Relaxed surfaces of CaGe (Cmcm)

Miller indices refer to the conventional cell with roughly a = 4.6 Å, b = 10.8 Å, c = 4.0 Å. A slab's termination, or an adsorbate's site, needn't be the most stable one. Unless it was free, the lattice is the bulk crystal's, which may come from another functional.

A (010) slab (4 Ca and 4 Ge atoms), relaxed in RPBE:
8
Lattice="4.0748 0 0 0 4.6264 0 0 0 23.5628" pbc="T T F"
Ca 1.019 0 7.604
Ge 3.056 2.313 8.129
Ge 1.019 2.313 9.841
Ca 3.056 0 10.54
Ca 1.019 2.313 13.023
Ge 3.056 0 13.721
Ge 1.019 0 15.434
Ca 3.056 2.313 15.959

A (010) slab with H added as an adsorbate (8 Ca, 8 Ge and 1 H atoms), relaxed in RPBE with the first 8 atoms held:
17
Lattice="4.0748 4.6264 0 -4.0748 4.6264 0 0 0 23.5628" pbc="T T F"
Ca -3.056 4.626 6.354
Ca 1.019 4.626 6.354
Ge -1.019 2.313 6.879
Ge -1.019 6.94 6.879
Ge 1.019 2.313 8.591
Ge 1.019 6.94 8.591
Ca -1.019 4.626 9.29
Ca 3.056 4.626 9.29
Ca 1.019 2.313 11.808
Ca 1.019 6.94 11.846
Ge -1.019 4.626 12.418
Ge 3.056 4.626 12.418
Ge -3.056 4.568 14.07
Ge 1.019 4.684 14.07
Ca -0.765 2.313 14.995
Ca -1.273 6.94 14.995
H 1.019 2.313 16.379

A (010) slab with H added as an adsorbate (8 Ca, 8 Ge and 1 H atoms), relaxed in RPBE with the first 8 atoms held:
17
Lattice="4.0748 4.6264 0 -4.0748 4.6264 0 0 0 23.5628" pbc="T T F"
Ca -3.056 4.626 6.354
Ca 1.019 4.626 6.354
Ge -1.019 2.313 6.879
Ge -1.019 6.94 6.879
Ge 1.019 2.313 8.591
Ge 1.019 6.94 8.591
Ca -1.019 4.626 9.29
Ca 3.056 4.626 9.29
Ca 1.014 2.313 11.858
Ca 1.014 6.94 11.858
Ge -1.024 4.626 12.289
Ge 3.052 4.626 12.518
Ge -2.869 4.626 14.109
Ge 0.819 4.626 14.103
Ca -1.024 2.001 14.961
Ca -1.024 7.252 14.961
H 3.079 4.626 16.075

A (010) slab with H added as an adsorbate (8 Ca, 8 Ge and 1 H atoms), relaxed in RPBE with the first 8 atoms held:
17
Lattice="4.0748 4.6264 0 -4.0748 4.6264 0 0 0 23.5628" pbc="T T F"
Ca -3.056 4.626 6.354
Ca 1.019 4.626 6.354
Ge -1.019 2.313 6.879
Ge -1.019 6.94 6.879
Ge 1.019 2.313 8.591
Ge 1.019 6.94 8.591
Ca -1.019 4.626 9.29
Ca 3.056 4.626 9.29
Ca 1.017 2.313 11.83
Ca 1.02 6.94 11.83
Ge -1.019 4.634 12.412
Ge 3.056 4.618 12.412
Ge -3.056 4.626 14.074
Ge 1.019 4.626 14.074
Ca -1.019 2.313 14.864
Ca -1.019 6.94 15.028
H -1.019 6.94 17.057

A (010) slab (8 Ca and 8 Ge atoms), relaxed in RPBE with the first 8 atoms held:
16
Lattice="4.0748 4.6264 0 -4.0748 4.6264 0 0 0 23.5628" pbc="T T F"
Ca -3.056 4.626 6.354
Ca 1.019 4.626 6.354
Ge -1.019 2.313 6.879
Ge -1.019 6.94 6.879
Ge 1.019 2.313 8.591
Ge 1.019 6.94 8.591
Ca -1.019 4.626 9.29
Ca 3.056 4.626 9.29
Ca 1.019 2.313 11.783
Ca 1.019 6.94 11.783
Ge -1.019 4.626 12.487
Ge 3.056 4.626 12.487
Ge -3.056 4.626 14.203
Ge 1.019 4.627 14.203
Ca -1.019 2.313 14.728
Ca -1.019 6.94 14.728
